Relaxed structures: Pm-3m PbTiO3(110) on Pm-3m BaSnO3(100)

3 cells of PbTiO3(110) on 4 of BaSnO3(100), with [1-10] along [011]; the film is strained by +4.9% and −1.1% in the plane and +0.7% along its normal. The learned potential PET-MAD placed the film on the substrate, for up to three pairs of terminations. DFT then relaxed up to 6 Å on each side of the interface, with the rest of the substrate held and the rest of the film rigid, and the same atoms of each slab alone.

The interface (20 Ba, 123 O, 21 Pb, 20 Sn and 21 Ti atoms), relaxed in r2SCAN+rVV10:
205
Lattice="4.1233 4.1233 0 -8.2465 8.2465 0 0 0 53.76" pbc="T T F"
O 2.059 2.06 6.832
O -2.065 6.183 6.832
O 2.059 6.183 6.832
O -2.065 10.307 6.832
Ba -4.122 4.122 6.956
Ba 0.001 4.122 6.956
Ba -8.245 8.245 6.956
Ba -4.122 8.245 6.956
O 0 2.06 8.892
Sn 2.06 2.059 8.871
O -2.061 4.122 8.893
O 2.062 4.122 8.893
O -4.123 6.183 8.892
Sn -2.063 6.183 8.871
O 0 6.183 8.892
Sn 2.061 6.183 8.871
O -6.184 8.245 8.893
O -2.061 8.245 8.893
O -4.123 10.306 8.892
Sn -2.063 10.306 8.871
O -2.063 2.062 10.942
O 2.061 2.062 10.942
O -6.186 6.185 10.942
O -2.063 6.185 10.942
Ba -0.003 4.12 10.971
Ba 4.121 4.12 10.971
Ba -4.126 8.244 10.971
Ba -0.002 8.244 10.971
Sn -2.062 2.062 13.005
O 0 2.062 13.005
Sn 2.062 2.062 13.005
O -2.062 4.123 13.005
O 2.062 4.123 13.005
Sn -6.185 6.185 13.005
O -4.123 6.185 13.005
Sn -2.062 6.185 13.005
O 0 6.185 13.005
O -6.185 8.246 13.005
O -2.062 8.246 13.005
O -4.123 10.308 13.005
Ba 0 0 15.067
O -2.062 2.062 15.067
O 2.062 2.062 15.067
Ba -4.123 4.123 15.067
Ba 0 4.123 15.067
O -6.185 6.185 15.067
O -2.062 6.185 15.067
Ba -4.123 8.246 15.067
Sn -2.062 2.062 17.128
O 0 2.062 17.128
Sn 2.062 2.062 17.128
O -2.062 4.123 17.128
O 2.062 4.123 17.128
Sn -6.185 6.185 17.128
O -4.123 6.185 17.128
Sn -2.062 6.185 17.128
O 0 6.185 17.128
O -6.185 8.246 17.128
O -2.062 8.246 17.128
O -4.123 10.308 17.128
Ba 0 0 19.19
O -2.062 2.062 19.19
O 2.062 2.062 19.19
Ba -4.123 4.123 19.19
Ba 0 4.123 19.19
O -6.185 6.185 19.19
O -2.062 6.185 19.19
Ba -4.123 8.246 19.19
Sn -2.061 2.062 21.204
O 2.07 4.116 21.176
O -0.007 6.194 21.176
O -2.067 8.251 21.207
O -4.119 10.303 21.207
O 0.016 2.058 21.279
O -2.066 4.14 21.279
O -4.136 6.189 21.338
Sn -2.059 6.201 21.26
O -6.181 8.234 21.338
Sn -6.169 10.311 21.26
Sn -2.077 10.293 21.273
Ba 0.031 4.156 23.248
O 1.963 6.088 23.19
O -1.968 6.335 23.341
Ba -0.024 8.264 23.334
O -6.036 10.402 23.341
Ba -4.107 12.346 23.333
Ba -4.149 8.223 23.397
O -2.214 10.157 23.403
O -0.016 2.101 25.045
O -2.022 4.109 25.047
Sn -2 2.125 25.152
O -4.121 6.155 25.227
O -6.218 8.249 25.227
Sn 1.99 2.05 25.392
Sn -2.074 6.116 25.392
O 2.026 4.227 25.455
Sn -6.161 6.209 25.458
O 0.103 6.153 25.454
O -2.038 8.178 25.798
O -4.195 10.332 25.798
O 1.5 2.437 27.337
O -1.686 5.632 27.339
Pb 0.638 4.765 27.487
O -6.143 6.232 27.498
Pb -1.621 8.022 28.162
Pb -4.349 10.752 28.16
O -0.943 3.188 28.389
Ti 0.503 1.836 28.849
Ti -2.289 4.627 28.849
O -3.808 5.848 28.761
O -6.526 8.565 28.764
Ti -5.217 7.154 28.862
O -3.895 8.479 29.674
O -0.644 0.824 29.96
O -3.305 3.482 29.959
O 1.392 2.845 30.057
O -1.284 5.518 30.059
O -6.032 6.338 30.218
Ti -3.189 9.187 31.283
Pb -1.261 2.866 31.355
Ti 2.348 3.746 31.387
Ti -0.384 6.478 31.387
O -1.574 8.043 31.385
O -4.329 10.799 31.383
O 1.18 5.307 31.505
Pb -3.97 5.62 31.471
Pb -6.754 8.404 31.469
O -4.038 8.337 32.66
O -0.555 0.802 32.769
O 1.541 2.896 32.807
O -3.325 3.573 32.769
O -1.232 5.669 32.809
O -6.095 6.279 32.835
Ti 0.267 1.643 34.176
O -0.883 3.246 34.168
Ti -2.481 4.392 34.176
Pb 0.851 4.977 34.184
O -3.632 5.995 34.168
Ti -5.23 7.141 34.176
Pb -1.898 7.725 34.184
O -6.381 8.744 34.168
Pb -4.646 10.474 34.184
O -0.565 0.815 35.575
O 1.498 2.876 35.557
O -3.314 3.564 35.575
O -1.251 5.624 35.557
O -6.063 6.313 35.575
O -3.999 8.373 35.557
Pb -1.211 2.915 36.981
Ti 2.329 3.705 36.974
O 1.178 5.308 36.965
Pb -3.959 5.664 36.981
Ti -0.42 6.454 36.974
O -1.57 8.057 36.965
Pb -6.708 8.413 36.981
Ti -3.169 9.203 36.974
O -4.319 10.806 36.965
O -0.563 0.814 38.355
O 1.496 2.877 38.373
O -3.312 3.563 38.355
O -1.252 5.626 38.373
O -6.061 6.312 38.355
O -4.001 8.374 38.373
Ti 0.267 1.643 39.772
O -0.883 3.246 39.763
Ti -2.481 4.392 39.772
Pb 0.851 4.977 39.779
O -3.632 5.995 39.763
Ti -5.23 7.141 39.772
Pb -1.898 7.725 39.779
O -6.381 8.744 39.763
Pb -4.646 10.474 39.779
O -0.565 0.815 41.17
O 1.498 2.876 41.153
O -3.314 3.564 41.17
O -1.251 5.624 41.153
O -6.063 6.313 41.17
O -3.999 8.373 41.153
Pb -1.308 2.84 42.454
O 1.145 5.264 42.482
Pb -4.057 5.589 42.454
O -1.603 8.013 42.482
Pb -6.806 8.338 42.454
O -4.352 10.762 42.482
Ti 2.265 3.686 42.636
Ti -0.483 6.435 42.636
Ti -3.232 9.184 42.636
O 1.375 2.76 43.945
O -1.373 5.509 43.945
O -4.122 8.258 43.945
O -0.683 0.688 43.965
O -3.432 3.437 43.965
O -6.181 6.186 43.965
Ti 0.331 1.73 45.049
Ti -2.418 4.479 45.049
Ti -5.167 7.228 45.049
O -0.97 3.16 45.259
O -3.719 5.909 45.259
O -6.468 8.658 45.259
Pb 0.235 4.367 46.743
Pb -2.513 7.116 46.743
Pb -5.262 9.865 46.743
O 0.784 2.164 46.901
O -1.964 4.913 46.901
O -4.713 7.662 46.901

The strained slab of Pm-3m PbTiO3(110) alone (63 O, 21 Pb and 21 Ti atoms), relaxed in r2SCAN+rVV10:
105
Lattice="4.1233 4.1233 0 -8.2465 8.2465 0 0 0 34.56" pbc="T T F"
Pb -1.123 3 6.964
O -0.406 1.106 7.854
O -3.008 3.735 7.851
O -2.256 10.121 8.349
O -0.763 3.357 9.219
O -3.628 6.089 9.266
Ti -5.371 7.009 9.33
O -6.286 8.75 9.256
Ti 0.248 1.636 9.421
Ti -2.492 4.386 9.423
Pb -1.875 7.785 9.371
Pb -4.6 10.504 9.365
O -3.803 8.579 10.486
O -0.609 0.744 10.715
O 1.495 2.773 10.668
O -3.379 3.518 10.711
O -1.348 5.62 10.662
O -5.967 6.415 10.933
Ti 2.257 3.703 12.005
Ti -0.428 6.388 12.002
O -1.561 8.059 12.013
O -4.316 10.814 12.027
O 1.167 5.296 12.145
Pb -3.924 5.664 12.146
Pb -6.714 8.458 12.145
Ti -3.12 9.262 12.091
Pb -1.252 2.88 12.153
O -4.017 8.357 13.421
O -0.55 0.834 13.475
O 1.512 2.876 13.484
O -3.297 3.581 13.474
O -1.255 5.643 13.481
O -6.096 6.275 13.533
Ti 0.275 1.653 14.875
O -0.875 3.256 14.867
Ti -2.474 4.402 14.875
Pb 0.859 4.986 14.883
O -3.624 6.005 14.867
Ti -5.222 7.15 14.875
Pb -1.89 7.735 14.883
O -6.373 8.753 14.867
Pb -4.639 10.484 14.883
O -0.557 0.825 16.274
O 1.506 2.885 16.256
O -3.306 3.573 16.274
O -1.243 5.634 16.256
O -6.055 6.322 16.274
O -3.991 8.383 16.256
Pb -1.203 2.924 17.68
Ti 2.337 3.714 17.673
O 1.186 5.317 17.664
Pb -3.951 5.673 17.68
Ti -0.412 6.463 17.673
O -1.562 8.066 17.664
Pb -6.7 8.422 17.68
Ti -3.161 9.212 17.673
O -4.311 10.815 17.664
O -0.555 0.823 19.054
O 1.504 2.886 19.072
O -3.304 3.572 19.054
O -1.244 5.635 19.072
O -6.053 6.321 19.054
O -3.993 8.384 19.072
Ti 0.275 1.653 20.471
O -0.875 3.256 20.462
Ti -2.474 4.402 20.471
Pb 0.859 4.986 20.478
O -3.624 6.005 20.462
Ti -5.222 7.15 20.471
Pb -1.89 7.735 20.478
O -6.373 8.753 20.462
Pb -4.639 10.484 20.478
O -0.557 0.825 21.869
O 1.506 2.885 21.852
O -3.306 3.573 21.869
O -1.243 5.634 21.852
O -6.055 6.322 21.869
O -3.991 8.383 21.852
Pb -1.3 2.85 23.153
O 1.153 5.274 23.181
Pb -4.049 5.598 23.153
O -1.596 8.022 23.181
Pb -6.798 8.347 23.153
O -4.344 10.771 23.181
Ti 2.273 3.696 23.334
Ti -0.475 6.445 23.334
Ti -3.224 9.194 23.334
O 1.383 2.77 24.644
O -1.365 5.519 24.644
O -4.114 8.267 24.644
O -0.675 0.698 24.664
O -3.424 3.446 24.664
O -6.173 6.195 24.664
Ti 0.339 1.74 25.748
Ti -2.41 4.489 25.748
Ti -5.159 7.237 25.748
O -0.962 3.17 25.958
O -3.711 5.919 25.958
O -6.46 8.668 25.958
Pb 0.243 4.376 27.442
Pb -2.505 7.125 27.442
Pb -5.254 9.874 27.442
O 0.792 2.174 27.6
O -1.956 4.923 27.6
O -4.705 7.671 27.6

The interface (20 Ba, 123 O, 21 Pb, 20 Sn and 21 Ti atoms), relaxed in r2SCAN+rVV10:
205
Lattice="4.1233 4.1233 0 -8.2465 8.2465 0 0 0 53.76" pbc="T T F"
O -0.001 2.059 6.679
Sn 2.06 2.06 6.698
O -2.059 4.122 6.679
O 2.064 4.122 6.679
O -4.124 6.182 6.679
Sn -2.063 6.184 6.698
O -0.001 6.182 6.679
Sn 2.06 6.184 6.698
O -6.182 8.245 6.679
O -2.059 8.245 6.679
O -4.124 10.306 6.679
Sn -2.063 10.307 6.698
O 2.062 2.061 8.724
Ba -0.002 4.12 8.67
O -2.062 6.184 8.724
O 2.062 6.184 8.724
Ba -4.125 8.243 8.67
Ba -0.002 8.243 8.67
O -2.062 10.307 8.724
Ba -4.125 12.366 8.67
O 0.001 2.061 10.78
O -2.059 4.122 10.781
O 2.064 4.122 10.781
O -4.122 6.184 10.78
Sn -2.061 6.183 10.786
O 0.001 6.184 10.78
Sn 2.062 6.183 10.786
O -6.183 8.245 10.781
O -2.059 8.245 10.781
Sn -6.184 10.306 10.786
O -4.123 10.308 10.78
Sn -2.061 10.306 10.786
Ba 0 0 12.841
O -2.062 2.062 12.841
O 2.062 2.062 12.841
Ba -4.123 4.123 12.841
Ba 0 4.123 12.841
O -6.185 6.185 12.841
O -2.062 6.185 12.841
Ba -4.123 8.246 12.841
Sn -2.062 2.062 14.902
O 0 2.062 14.902
Sn 2.062 2.062 14.902
O -2.062 4.123 14.902
O 2.062 4.123 14.902
Sn -6.185 6.185 14.902
O -4.123 6.185 14.902
Sn -2.062 6.185 14.902
O 0 6.185 14.902
O -6.185 8.246 14.902
O -2.062 8.246 14.902
O -4.123 10.308 14.902
Ba 0 0 16.964
O -2.062 2.062 16.964
O 2.062 2.062 16.964
Ba -4.123 4.123 16.964
Ba 0 4.123 16.964
O -6.185 6.185 16.964
O -2.062 6.185 16.964
Ba -4.123 8.246 16.964
Sn -2.062 2.062 19.026
O 0 2.062 19.026
Sn 2.062 2.062 19.026
O -2.062 4.123 19.026
O 2.062 4.123 19.026
Sn -6.185 6.185 19.026
O -4.123 6.185 19.026
Sn -2.062 6.185 19.026
O 0 6.185 19.026
O -6.185 8.246 19.026
O -2.062 8.246 19.026
O -4.123 10.308 19.026
Ba -4.127 8.244 21.031
Ba -0.003 0.01 21.072
O -2.034 2.09 21.129
O 2 2.062 21.074
Ba -4.113 4.121 21.072
Ba -0.006 4.118 21.104
O -2.061 6.123 21.074
O -6.151 6.22 21.072
O -2.061 8.235 23
O -4.135 10.309 23.001
Sn 2.073 2.082 23.14
O 2.093 4.104 23.137
O -4.103 6.158 23.126
Sn -2.042 6.198 23.14
O -0.02 6.217 23.138
O -6.213 8.267 23.127
Sn -2.071 10.3 23.127
Sn 2.034 6.158 23.217
O 0.022 2.081 23.28
O -2.043 4.147 23.281
Ba -4.12 8.252 24.872
Ba 0.041 0.054 25.136
Ba -4.072 4.168 25.135
O -2.128 10.239 25.128
O 1.984 6.106 25.218
O -2.084 6.407 25.263
O -5.966 10.286 25.264
Ba -0.155 3.97 25.36
O 0.371 1.849 27.315
O -2.28 4.498 27.318
O -4.579 7.782 27.418
Pb -2.358 6.798 27.52
Pb -5.58 10.012 27.523
O -4.116 5.558 28.863
Ti -5.354 7.026 28.95
O -6.811 8.26 28.851
Ti -0.011 1.413 29.022
Ti -2.727 4.132 29.025
O -1.587 2.542 29.055
Pb 0.861 4.996 29.087
O 3.04 4.281 29.991
O 0.158 7.16 29.993
O 0.989 2.451 30.184
O -1.675 5.116 30.186
O -4.434 7.943 30.24
O -2.324 10.053 30.276
O 0.833 4.957 31.387
Ti 2.027 3.301 31.532
Pb -4.439 5.328 31.496
Ti -0.833 6.165 31.534
Pb -7.059 7.942 31.49
Ti -3.514 8.87 31.516
Pb -1.53 2.603 31.734
O -1.963 7.653 31.668
O -4.723 10.413 31.671
O 1.094 2.568 32.949
O 3.148 4.609 32.91
O -1.563 5.225 32.95
O 0.478 7.277 32.909
O -2.308 10.069 32.947
O -4.344 8.032 32.974
Ti -0.108 1.272 34.341
O -1.259 2.874 34.333
Ti -2.857 4.02 34.341
Pb 0.476 4.605 34.349
O -4.008 5.623 34.333
Ti -5.606 6.769 34.341
Pb -2.273 7.354 34.349
O -6.756 8.372 34.333
Pb -5.022 10.102 34.349
O 1.123 2.504 35.723
O 3.183 4.567 35.74
O -1.626 5.253 35.723
O 0.434 7.316 35.74
O -4.375 8.002 35.723
O -2.315 10.064 35.74
Pb -1.586 2.543 37.147
Ti 1.954 3.333 37.139
O 0.803 4.936 37.131
Pb -4.335 5.292 37.147
Ti -0.795 6.082 37.139
O -1.946 7.685 37.131
Pb -7.084 8.041 37.147
Ti -3.544 8.831 37.139
O -4.695 10.434 37.131
O 1.121 2.505 38.538
O 3.184 4.566 38.52
O -1.628 5.254 38.538
O 0.436 7.314 38.52
O -4.377 8.003 38.538
O -2.313 10.063 38.52
Ti -0.108 1.272 39.937
O -1.259 2.874 39.928
Ti -2.857 4.02 39.937
Pb 0.476 4.605 39.944
O -4.008 5.623 39.928
Ti -5.606 6.769 39.937
Pb -2.273 7.354 39.944
O -6.756 8.372 39.928
Pb -5.022 10.102 39.944
O 1.123 2.504 41.318
O 3.183 4.567 41.336
O -1.626 5.253 41.318
O 0.434 7.316 41.336
O -4.375 8.002 41.318
O -2.315 10.064 41.336
Pb -1.683 2.469 42.619
O 0.77 4.893 42.647
Pb -4.432 5.217 42.619
O -1.979 7.641 42.647
Pb -7.181 7.966 42.619
O -4.728 10.39 42.647
Ti 1.89 3.315 42.801
Ti -0.859 6.064 42.801
Ti -3.608 8.812 42.801
O 1 2.389 44.11
O 3.065 4.44 44.13
O -1.749 5.137 44.11
O 0.316 7.189 44.13
O -4.498 7.886 44.11
O -2.433 9.937 44.13
Ti -0.044 1.359 45.214
Ti -2.793 4.107 45.214
Ti -5.542 6.856 45.214
O -1.346 2.789 45.424
O -4.095 5.538 45.424
O -6.843 8.287 45.424
Pb -0.14 3.995 46.909
Pb -2.889 6.744 46.909
Pb -5.638 9.493 46.909
O 0.409 1.793 47.066
O -2.34 4.541 47.066
O -5.089 7.29 47.066
